Relaxed structures from a DFT study of the coincidence interface of tetragonal WSi2(110) with Ta-terminated WC-type TaN(0001)

They can include metastable forms and reference structures, such as a clean host or a free molecule. Learned potentials proposed many of the starting structures, and made any amorphous part.

A slab (N27Si48Ta36W24), relaxed in r2SCAN with the first 30 atoms held:
135
Lattice="9.0291 0 0 4.4596 7.8509 0 0 0 35.6579" pbc="T T F"
N 3.087 0.066 13.742
N 4.555 2.67 13.728
N 7.56 2.696 13.729
N 5.983 5.327 13.66
N 9.033 5.284 13.729
N 0.057 0.073 13.772
N 6.062 0.069 13.778
N 1.55 2.692 13.751
N 3.017 5.288 13.766
Ta 4.52 4.399 15.119
Ta 7.423 4.5 15.084
Ta 6.052 7.072 15.144
Ta 6.108 1.781 15.181
Ta 9.1 1.89 15.203
Ta 10.508 4.349 15.229
Ta 9.045 6.99 15.197
Ta 3.102 1.817 15.273
Ta 12.052 7.009 15.283
Si 5.632 5.585 17.343
Si 5.564 3.06 17.447
Si 7.836 1.638 17.511
Si 10.167 2.918 17.49
Si 10.132 5.704 17.495
Si 7.736 6.951 17.476
W 1.064 0.369 17.609
W 5.571 0.404 17.59
W 3.317 4.338 17.581
W 7.966 4.25 17.598
Si 3.318 1.665 17.793
Si 12.384 6.914 17.785
Ta 3.047 1.814 6.602
Ta 6.058 1.813 6.6
Ta 9.068 1.814 6.603
Ta 4.533 4.431 6.597
Ta 7.545 4.431 6.595
Ta 10.554 4.431 6.603
Ta 6.02 7.05 6.598
Ta 9.032 7.049 6.601
Ta 12.04 7.049 6.604
N 0.047 0.069 8.069
N 3.06 0.07 8.066
N 6.069 0.068 8.069
N 1.536 2.685 8.07
N 4.545 2.684 8.065
N 7.556 2.683 8.064
N 3.019 5.305 8.068
N 6.031 5.303 8.059
N 9.044 5.304 8.065
Ta 4.53 4.43 9.447
Ta 7.542 4.43 9.444
Ta 6.018 7.048 9.449
Ta 3.046 1.812 9.458
Ta 6.055 1.811 9.454
Ta 9.065 1.813 9.458
Ta 10.552 4.43 9.458
Ta 9.029 7.047 9.456
Ta 12.037 7.047 9.463
N 0.042 0.069 10.903
N 3.061 0.074 10.897
N 6.072 0.065 10.904
N 1.539 2.682 10.908
N 4.541 2.679 10.894
N 7.556 2.681 10.891
N 3.015 5.308 10.901
N 6.028 5.305 10.877
N 9.044 5.303 10.892
Ta 3.053 1.81 12.34
Ta 6.062 1.811 12.322
Ta 9.066 1.81 12.336
Ta 4.524 4.432 12.299
Ta 7.534 4.431 12.293
Ta 10.55 4.431 12.337
Ta 9.032 7.041 12.327
Ta 6.013 7.054 12.308
Ta 12.038 7.048 12.351
Si 6.731 1.042 19.833
W 8.993 2.335 19.848
W 4.484 2.361 19.844
Si 2.208 3.661 19.833
Si 6.737 3.659 19.796
Si 4.466 4.964 19.821
Si 8.975 4.959 19.824
W 6.712 6.264 19.832
Si 8.946 7.578 19.836
Si 2.203 1.023 19.895
W 11.207 6.271 19.857
Si 4.456 7.583 19.895
W 1.103 0.379 22.125
W 5.613 0.385 22.11
Si 3.362 1.7 22.124
Si 7.87 1.7 22.111
Si 5.6 3 22.126
Si 10.103 2.998 22.113
W 3.335 4.311 22.106
W 7.848 4.308 22.106
Si 5.593 5.616 22.113
Si 10.097 5.618 22.133
Si 7.82 6.914 22.107
Si 12.331 6.92 22.129
Si 2.224 1.035 24.398
Si 6.736 1.035 24.391
W 4.475 2.346 24.375
W 8.989 2.345 24.374
Si 2.213 3.657 24.391
Si 6.729 3.657 24.392
Si 4.452 4.96 24.39
Si 8.964 4.958 24.393
W 6.704 6.27 24.374
W 11.218 6.27 24.378
Si 4.441 7.581 24.4
Si 8.956 7.582 24.391
W 1.102 0.383 26.63
W 5.617 0.382 26.627
W 3.332 4.307 26.627
W 7.846 4.308 26.629
Si 3.359 1.696 26.682
Si 7.873 1.695 26.68
Si 5.591 2.995 26.68
Si 10.105 2.995 26.68
Si 5.588 5.621 26.68
Si 10.102 5.621 26.681
Si 7.82 6.92 26.681
Si 12.334 6.92 26.683
W 4.475 2.345 28.812
W 8.989 2.345 28.812
W 6.704 6.271 28.812
W 11.218 6.27 28.812
Si 2.188 1.015 28.967
Si 6.703 1.014 28.964
Si 2.246 3.675 28.963
Si 6.76 3.676 28.966
Si 4.418 4.939 28.964
Si 8.933 4.94 28.967
Si 4.475 7.601 28.967
Si 8.99 7.601 28.963

A slab (N27Si48Ta36W24), relaxed in r2SCAN with the first 30 atoms held:
135
Lattice="9.0291 0 0 4.4596 7.8509 0 0 0 35.7186" pbc="T T F"
N 4.555 2.67 16.239
N 7.56 2.696 16.24
N 5.983 5.327 16.171
N 9.033 5.284 16.24
N 0.057 0.073 16.283
N 3.087 0.066 16.253
N 6.062 0.069 16.289
N 1.55 2.692 16.262
N 3.017 5.288 16.277
Ta 4.52 4.399 17.63
Ta 7.423 4.5 17.594
Ta 6.108 1.781 17.691
Ta 9.1 1.89 17.714
Ta 10.508 4.349 17.739
Ta 9.045 6.99 17.707
Ta 6.052 7.072 17.655
Ta 3.102 1.817 17.784
Ta 12.052 7.009 17.793
Si 5.632 5.585 19.854
Si 7.836 1.638 20.022
Si 10.167 2.918 20.001
Si 5.564 3.06 19.958
Si 10.132 5.704 20.006
Si 7.736 6.951 19.986
W 1.064 0.369 20.12
W 5.571 0.404 20.101
W 3.317 4.338 20.092
W 7.966 4.25 20.109
Si 3.318 1.665 20.304
Si 12.384 6.914 20.296
Si 4.753 4.49 6.071
Si 9.03 7.257 6.27
Si 2.377 0.728 6.823
Si 6.875 3.39 6.837
W 4.853 1.832 6.879
W 9.518 2.67 6.87
Si 2.874 3.311 6.887
Si 8.916 5.028 6.877
W 11.288 5.737 6.852
W 6.684 5.973 6.871
Si 7.466 0.952 6.986
Si 4.436 6.769 7.059
Ta 4.555 4.458 8.934
Ta 9.041 7.053 8.982
Ta 3.025 1.824 9.128
Ta 6.043 1.826 9.146
Ta 10.496 4.422 9.076
Ta 7.562 4.469 9.136
Ta 9.034 1.743 9.177
Ta 11.978 7.023 9.168
Ta 6.043 7.097 9.157
N 4.554 2.698 10.529
N 3.017 5.286 10.517
N 6.028 5.318 10.518
N 9.057 5.313 10.543
N 0.034 0.034 10.632
N 3.075 0.079 10.554
N 6.044 0.065 10.565
N 1.525 2.676 10.574
N 7.576 2.707 10.587
Ta 4.532 4.428 11.928
Ta 3.046 1.819 11.971
Ta 6.057 1.82 11.979
Ta 9.064 1.807 12
Ta 7.544 4.432 11.962
Ta 10.557 4.424 11.963
Ta 6.014 7.045 11.981
Ta 12.034 7.039 11.993
Ta 9.029 7.051 11.951
N 0.04 0.066 13.424
N 3.068 0.072 13.404
N 6.064 0.063 13.412
N 1.541 2.683 13.419
N 4.541 2.686 13.394
N 7.556 2.684 13.407
N 3.02 5.3 13.399
N 6.022 5.3 13.379
N 9.047 5.309 13.393
Ta 6.061 1.812 14.834
Ta 4.525 4.432 14.802
Ta 7.534 4.432 14.805
Ta 10.551 4.431 14.844
Ta 9.032 7.042 14.835
Ta 6.015 7.053 14.822
Ta 3.054 1.81 14.85
Ta 9.066 1.81 14.854
Ta 12.036 7.046 14.865
Si 6.733 1.043 22.346
Si 2.207 3.66 22.347
Si 6.736 3.659 22.311
Si 4.469 4.964 22.334
Si 8.977 4.96 22.338
W 6.712 6.263 22.339
Si 8.945 7.577 22.35
Si 2.205 1.024 22.408
W 8.993 2.336 22.355
W 4.485 2.361 22.353
W 11.206 6.27 22.365
Si 4.455 7.582 22.408
W 1.104 0.38 24.629
W 5.615 0.384 24.613
Si 3.359 1.698 24.637
Si 7.867 1.698 24.624
Si 5.604 3.003 24.639
Si 10.109 3.001 24.626
W 3.337 4.311 24.61
W 7.848 4.309 24.609
Si 5.59 5.614 24.626
Si 10.094 5.616 24.646
Si 7.825 6.917 24.621
Si 12.336 6.923 24.642
Si 2.221 1.033 26.925
Si 6.734 1.033 26.919
W 4.477 2.347 26.868
W 8.991 2.345 26.865
Si 2.218 3.66 26.919
Si 6.734 3.66 26.918
Si 4.449 4.958 26.918
Si 8.962 4.956 26.919
W 6.705 6.272 26.866
W 11.219 6.27 26.871
Si 4.447 7.583 26.927
Si 8.961 7.585 26.918
W 1.104 0.383 29.055
W 5.617 0.383 29.052
W 3.333 4.308 29.052
W 7.848 4.308 29.051
Si 3.39 1.714 29.203
Si 7.904 1.714 29.204
Si 5.563 2.979 29.204
Si 10.076 2.978 29.205
Si 5.62 5.639 29.205
Si 10.132 5.638 29.205
Si 7.791 6.903 29.204
Si 12.306 6.903 29.205
